Relaxed structures: amorphous Si56La32Al12 oxide

A learned potential made each cell by melting and quenching, and DFT then relaxed it at 0 K.

A cell of the glass, with its volume free (Al4La12O64Si20), relaxed in r2SCAN+rVV10:
100
Lattice="11.1288 0 0 0 11.1288 0 0 0 11.1288" pbc="T T T"
Si 4.825 7.557 0.046
O 7.533 5.803 0.227
O 6.324 8.263 0.216
La 2.492 0.845 0.328
O 1.562 7.376 0.253
Si 2.242 8.793 0.366
O 3.875 8.831 0.507
O 10.702 4.701 0.609
O 10.389 10.455 0.626
Al 7.863 7.47 0.678
La 5.226 4.027 0.992
La 6.158 10.567 1.009
O 9.057 1.581 1.142
O 4.682 6.358 1.125
O 3.14 3.047 1.202
O 1.872 9.715 1.713
Si 9.493 0.146 1.751
O 4.211 0.315 2
La 1.028 6.081 2
La 8.729 4.778 2.081
O 5.992 2.152 2.197
O 8.264 10.314 2.161
O 8.436 7.183 2.309
O 1.222 1.769 2.675
Al 2.527 2.909 2.827
O 2.789 7.536 2.894
O 10.386 0.15 3.137
Si 4.917 1.327 3.071
O 6.222 4.898 3.073
O 6.029 9.093 3.068
Si 1.849 8.835 3.162
O 0.344 8.264 3.252
O 2.186 4.49 3.504
O 10.403 5.517 3.564
La 4.935 7.005 3.634
Si 0.215 1.275 3.838
O 3.744 2.173 3.82
La 9.262 8.821 3.944
O 5.63 0.393 4.217
O 8.217 3.765 4.221
O 10.428 2.519 4.301
Si 6.086 9.976 4.432
Si 6.653 4.208 4.499
O 2.412 9.565 4.492
O 0.996 0.655 5.118
O 5.85 3.026 5.108
Si 2.355 4.943 5.094
Si 10.554 5.765 5.169
O 7.483 9.917 5.216
Si 9.315 3.14 5.324
O 3.586 5.97 5.254
O 4.925 9.186 5.316
O 6.703 5.523 5.504
O 1.034 5.864 5.507
O 9.79 7.101 5.674
Si 3.385 9.657 5.807
O 9.967 4.477 5.996
O 2.483 3.717 6.099
O 10.202 10.359 6.152
La 4.168 2.139 6.285
O 8.587 2.147 6.293
O 3.564 11.127 6.364
Si 0.367 0.124 6.537
Si 6.197 5.715 7.05
O 3.173 8.627 7.024
O 5.325 7.033 7.107
La 8.357 0.114 7.32
O 0.089 1.523 7.351
O 5.203 4.432 7.423
O 1.249 10.379 7.597
La 2.869 6.501 7.815
O 6.065 0.509 8.016
La 9.406 7.491 8.039
O 7.71 8.977 8.009
O 7.43 5.732 8.108
La 5.453 9.095 8.156
O 0.804 7.828 8.402
Si 0.873 9.38 8.819
Si 11.043 1.927 8.928
O 4.514 2.408 8.949
Si 4.738 4.05 8.95
O 9.516 1.441 9.222
O 11.087 3.545 9.232
O 10.408 9.764 9.193
Si 5.513 1.151 9.391
O 3.407 4.776 9.365
O 9.493 5.635 9.513
O 4.49 7.392 9.612
Al 7.693 5.032 9.757
O 1.025 1.275 9.866
O 6.025 4.329 9.885
O 1.833 9.679 10.149
O 4.622 0.069 10.205
Si 10.142 4.357 10.255
O 6.632 1.717 10.429
O 8.173 10.811 10.434
O 8.656 3.555 10.485
Al 8.414 1.651 10.591
Si 9.463 9.824 10.553
O 9.034 8.285 10.782

A cell of the glass, with its volume free (Al5La11O64Si20), relaxed in r2SCAN+rVV10:
100
Lattice="11.0736 0 0 0 11.0736 0 0 0 11.0736" pbc="T T T"
Si 3.473 10.062 0.216
La 1.154 5.802 0.47
O 4.272 8.65 0.49
La 8.728 3.656 0.566
O 9.81 7.743 0.62
O 4.338 0.34 0.694
Si 1.187 2.619 0.714
O 2.554 3.558 0.729
O 11.067 3.706 0.657
Si 9.872 9.405 0.827
Si 7.636 0.119 0.925
O 8.472 1.452 0.91
Si 4.105 7.122 0.948
O 2.165 10.007 1.106
O 5.293 2.685 1.318
O 5.613 6.595 1.42
O 8.363 9.82 1.435
Si 4.985 1.209 1.89
O 1.037 1.531 1.851
O 2.973 6.631 1.998
O 10.783 9.779 2.131
Al 1.108 10.896 2.104
O 6.445 0.361 2.184
O 8.619 4.79 2.616
La 3.736 4.043 2.859
Si 6.072 7.101 2.887
O 4.031 1.438 3.143
O 5.422 8.578 3.057
O 1.348 4.603 3.219
O 7.602 7.095 3.429
Si 8.677 5.803 3.837
O 1.656 11.022 3.768
Al 7.107 0.473 3.915
O 5.241 6.106 3.882
O 8.796 0.479 4.017
O 10.616 2.612 4.108
O 10.019 6.707 4.051
Si 0.858 3.47 4.307
La 9.347 9.163 4.278
O 6.482 1.943 4.434
Si 5.281 9.336 4.494
Al 3.147 0.87 4.628
O 2.218 2.573 4.589
O 6.749 10.011 4.721
O 4.116 10.359 4.674
La 1.18 6.648 4.784
O 4.69 3.832 4.961
O 0.708 8.904 4.976
Al 9.79 1.456 5.077
Si 1.044 10.469 5.182
O 8.271 5.226 5.337
Si 4.792 6.467 5.421
Si 5.531 2.569 5.546
O 3.28 6.017 5.602
O 5.081 8.114 5.604
O 10.67 11.068 5.626
O 0.719 4.38 5.699
O 4.315 1.573 6.001
O 2.15 0.128 6.087
Al 7.104 4.723 6.546
O 5.856 5.951 6.496
O 9.008 8.777 6.474
O 9.314 2.26 6.591
La 2.87 3.707 6.725
O 6.415 3.166 6.762
O 0.926 6.6 7.303
La 7.191 7.973 7.407
La 3.806 10.666 7.649
La 10.329 4.89 7.735
O 1.592 9.101 7.825
O 7.795 5.346 8.102
Si 9.355 1.823 8.156
O 6.307 9.913 8.17
O 10.913 1.148 8.342
O 2.662 1.726 8.262
O 3.42 7.223 8.257
Si 1.779 7.572 8.327
La 10.443 9.698 8.263
O 0.972 3.577 8.43
O 8.324 0.567 8.461
O 3.922 4.6 8.689
O 5.609 1.212 8.812
Si 1.173 2.021 8.848
Si 6.794 0.146 9
O 9.243 3.087 9.113
O 9 7.883 9.081
Si 4.174 6.115 9.159
O 5.77 6.494 9.191
Si 6.951 5.392 9.536
O 3.327 10.286 9.735
O 1.308 7.325 9.844
La 4.457 2.686 10.127
O 6.475 4.01 10.141
O 10.248 5.682 10.082
O 1.299 1.747 10.419
Si 9.27 6.938 10.356
O 10.216 10.107 10.528
O 6.921 10.866 10.593
O 7.865 6.127 10.684
O 3.71 6.164 10.729

A cell of the glass, with its volume free (Al4La12O66Si21), relaxed in r2SCAN+rVV10:
103
Lattice="11.3228 0 0 0 11.3228 0 0 0 11.3228" pbc="T T T"
O 2.992 2.467 0.099
O 8.544 7.776 0.208
O 10.565 10.614 0.166
O 8.099 0.391 0.343
La 1.965 0.594 0.464
La 7.698 3.645 0.485
O 5.559 1.811 0.7
O 11.32 4.814 1.103
O 9.917 2.649 1.255
O 4.09 8.56 1.329
Si 8.826 7.032 1.589
Si 10.815 10.277 1.742
O 8.335 5.507 1.761
O 0.684 9.209 1.837
Si 10.892 3.629 2.127
O 1.9 7.039 2.131
O 10.381 7.186 2.097
O 3.007 0.513 2.396
Si 3.391 7.638 2.429
O 0.017 0.27 2.494
O 1.047 2.934 2.52
O 4.396 6.383 2.538
O 9.445 9.833 2.454
Si 0.501 7.751 2.611
O 7.765 7.824 2.604
O 7.302 2.863 2.737
La 8.86 1.175 2.777
La 4.99 1.458 3.11
O 3.515 3.985 3.151
Si 8.101 9.277 3.21
O 7.186 10.586 3.323
O 10.153 4.012 3.495
Si 2.105 3.301 3.681
O 3.336 8.72 3.657
Si 4.213 5.358 3.789
La 8.084 4.899 4.105
O 0.571 7.951 4.194
La 1.711 11.108 4.332
O 5.672 5.06 4.415
O 4.749 10.895 4.46
O 2.657 2.063 4.606
O 8.422 8.868 4.745
Si 4.241 9.397 4.821
O 1.5 4.174 4.904
O 3.329 6.176 4.891
O 9.085 1.284 5.031
O 9.795 6.593 5.322
O 5.487 8.565 5.403
O 6.518 1.537 5.562
La 0.768 6.236 5.76
Si 8.725 7.675 5.861
La 6.912 10.474 5.949
Si 8.051 2.011 5.985
O 3.137 9.709 5.986
O 7.484 6.653 6.194
Al 2.453 3.195 6.26
O 8.018 3.604 6.258
O 0.991 0.329 6.389
O 3.965 4.074 6.536
La 5.128 6.316 6.479
O 8.95 8.8 7.023
O 3.035 1.725 7.177
La 5.287 2.555 7.448
O 1.21 3.773 7.413
O 8.214 1.216 7.473
Al 3.859 9.926 7.602
Si 1.875 0.669 7.692
O 5.44 10.725 7.776
O 10.713 6.169 7.906
O 4.107 8.181 7.97
O 10.14 2.981 8.159
La 8.536 5.178 8.216
O 1.716 7.175 8.319
O 6.02 4.866 8.392
O 2.582 10.753 8.454
Si 0.434 3.027 8.599
Si 8.972 1.982 8.729
O 1.015 1.514 8.834
Al 9.125 8.693 8.754
Si 0.185 7.082 8.987
Si 3.165 7.404 9.027
O 7.935 7.419 8.994
O 10.802 8.504 9.147
O 3.91 5.994 9.344
O 7.786 2.806 9.438
O 4.801 1.761 9.559
O 9.76 0.956 9.679
O 8.482 10.053 9.701
Si 5.31 5.282 9.801
O 0.486 3.75 10.039
La 6.147 11.288 10.18
O 9.445 4.873 10.449
O 0.368 6.352 10.416
O 3.065 8.29 10.357
Al 7.133 7.627 10.527
O 5.791 8.825 10.629
O 6.335 6.096 10.728
Si 9.234 11.125 10.685
O 5.054 4.03 10.785
Si 11.018 4.932 10.844
Si 4.512 2.506 10.978
O 4.037 10.658 11.066
Si 4.247 9.068 11.166

A cell of the glass, with its volume free (Al4La12O64Si20), relaxed in r2SCAN+rVV10:
100
Lattice="11.1988 0 0 0 11.1988 0 0 0 11.1988" pbc="T T T"
La 1.038 7.482 0.021
O 9.563 4.236 0.213
Si 11.183 11.167 0.223
O 9.941 1.067 0.327
La 5.186 6.539 0.26
O 3.438 0.028 0.39
Al 2.111 1.288 0.582
O 7.772 2.304 0.72
O 6.015 4.4 0.728
Si 6.215 2.84 0.791
O 1.313 5.16 0.904
O 9.296 6.761 0.909
La 8.431 9.217 0.879
Si 3.685 9.717 1.019
O 5.273 9.52 1.314
O 0.974 2.593 1.364
O 1.024 0.091 1.516
O 6.729 7.198 1.876
O 5.606 2.16 2.137
Si 1.363 4.029 2.055
O 0.798 7.662 2.146
Al 8.244 6.504 2.326
La 9.502 3.001 2.545
O 4.181 6.268 2.454
O 2.975 9.511 2.484
O 9.242 10.644 2.47
O 2.828 3.943 2.767
Al 1.715 10.605 3.022
O 0.185 4.293 3.137
O 8.996 7.911 3.155
O 8.755 5.153 3.269
Si 3.866 5.01 3.389
La 5.038 8.35 3.434
Si 5.901 2.709 3.625
O 2.742 0.653 3.719
La 11.09 6.654 3.744
O 5.183 4.169 3.851
O 0.337 10.103 3.881
Si 10.017 10.617 3.873
O 7.45 2.85 3.988
O 9.962 0.997 4.399
O 6.884 8.823 4.445
Si 8.4 8.424 4.616
O 5.113 1.703 4.656
O 3.191 5.667 4.746
Si 3.813 0.689 4.895
O 9.278 9.726 5.042
O 4.534 10.404 5.166
La 7.986 4.775 5.642
O 8.716 7.167 5.585
O 10.243 3.018 5.832
O 1.006 4.813 5.847
O 0.314 7.759 5.822
Si 10.207 1.368 5.985
Si 2.445 5.462 6.156
O 4.873 8.011 6.206
O 2.517 9.335 6.156
O 3.285 1.24 6.309
O 5.911 5.249 6.397
Si 4.154 9.428 6.455
O 0.309 0.684 6.576
Si 11.06 4.081 6.802
Si 1.505 8.221 6.786
O 8.934 0.95 6.904
La 5.078 2.738 7.049
O 2.385 6.848 6.981
O 9.946 5.215 7.083
O 3.269 4.552 7.239
Al 5.638 6.754 7.214
O 7.413 3.069 7.252
La 9.915 7.528 7.667
Si 7.887 1.667 7.909
O 7.172 7.34 7.873
O 4.232 10.035 7.93
La 1.897 0.165 7.997
O 0.539 3.333 8.032
O 6.503 0.855 8.117
O 0.893 8.792 8.166
Si 3.567 5.249 8.745
O 4.661 6.432 8.679
O 3.836 1.472 8.894
O 4.478 3.966 9.32
O 8.64 1.909 9.361
Si 7.479 7.58 9.44
O 2.302 5.523 9.648
O 8.83 8.436 9.578
O 10.511 6.079 9.838
La 5.474 10.708 9.802
Si 4.113 2.548 10.046
O 7.781 6.073 10.128
La 0.539 3.845 10.262
O 6.315 8.335 10.258
O 1.007 0.744 10.356
O 5.499 2.035 10.748
Si 8.47 1.269 10.838
Si 9.263 5.722 10.837
O 7.627 11.102 10.805
O 2.897 2.71 11.047
O 3.23 8.533 11.194
O 10.727 9.671 11.182

A cell of the glass, with its volume free (Al4La12O66Si21), relaxed in r2SCAN+rVV10:
103
Lattice="11.3557 0 0 0 11.3557 0 0 0 11.3557" pbc="T T T"
Si 7.487 3.892 0.085
O 4.145 8.705 0.19
O 4.624 4.809 0.367
O 5.357 0.551 0.542
O 7.757 2.36 0.52
O 1.25 7.116 0.47
O 1.743 4.463 0.579
Si 4.163 1.62 0.874
O 9.607 10.843 0.915
O 1.704 9.696 1.038
La 0.636 2.289 1.09
O 10.769 5.462 1.108
Si 1.058 5.735 1.315
Al 6.647 1.37 1.446
O 6.892 4.528 1.512
O 2.929 0.85 1.576
Si 4.421 7.968 1.621
Si 5.269 4.335 1.713
O 5.147 2.637 1.765
O 3.53 6.69 1.845
O 6.017 7.758 1.875
Al 10.286 10.717 2.491
O 0.275 0.5 2.588
O 10.769 3.087 2.834
O 1.365 5.743 2.897
O 3.98 8.968 2.9
O 6.95 0.878 3.052
O 4.684 4.785 3.141
O 7.43 9.691 3.058
Si 6.952 8.152 3.155
O 11.091 9.315 3.203
La 2.165 10.687 3.217
Al 3.1 5.691 3.271
La 9.166 4.75 3.521
O 8.143 7.151 3.464
O 9.292 0.048 3.787
Si 7.684 11.073 3.918
O 2.312 1.679 4.11
Si 4.216 8.331 4.437
O 5.87 8.11 4.495
La 11.055 1.628 4.647
O 3.525 6.866 4.574
O 2.672 4.334 4.739
Si 11.084 9.201 4.826
O 7.361 5.173 5.132
Si 2.833 2.763 5.151
O 10.279 5.867 5.194
O 9.338 3.188 5.377
O 0.768 8.099 5.384
O 3.662 9.513 5.387
O 0.407 10.62 5.416
O 9.63 9.053 5.505
O 7.272 10.878 5.465
La 5.26 5.172 5.582
O 4.382 2.606 5.744
La 8.459 7.048 5.916
La 1.032 5.84 6.013
O 1.804 2.455 6.45
La 5.547 9.913 6.908
O 9.963 1.372 7.015
Si 9.521 2.925 6.954
O 5.042 7.421 7.055
Si 5.002 2.255 7.262
O 2.39 7.346 7.264
La 9.133 10.547 7.321
O 5.64 0.836 7.442
O 10.801 3.867 7.45
La 1.531 9.387 7.38
O 5.958 3.569 7.527
O 3.846 5.167 7.574
O 7.481 8.689 7.555
Si 3.78 6.754 7.809
Si 2.183 1.838 7.929
O 2.191 0.258 8.129
O 8.414 3.359 8.06
O 3.685 2.437 8.238
O 7.341 5.833 8.219
O 10.726 8.556 8.205
Si 7.131 4.237 8.478
O 1.331 5.127 8.603
Si 0.331 3.925 8.811
Al 7.299 7.535 8.911
O 1.209 2.546 9.019
O 4.286 9.599 9.06
O 3.76 6.974 9.46
O 9.547 10.844 9.541
Si 10.204 8.022 9.633
O 8.657 7.966 9.864
O 1.789 8.995 9.889
O 6.657 3.923 10.016
La 3.313 4.434 9.97
O 10.663 6.485 9.981
O 6.08 7.837 10.042
Si 4.581 8.303 10.003
O 10.841 3.92 10.224
La 2.822 11.007 10.53
O 0.4 0.301 10.9
O 3.434 2.2 10.926
Si 10.228 5.268 10.937
O 10.871 8.988 10.91
Si 10.398 10.764 10.87
O 8.681 4.925 11.123
Si 1.162 8.63 11.335
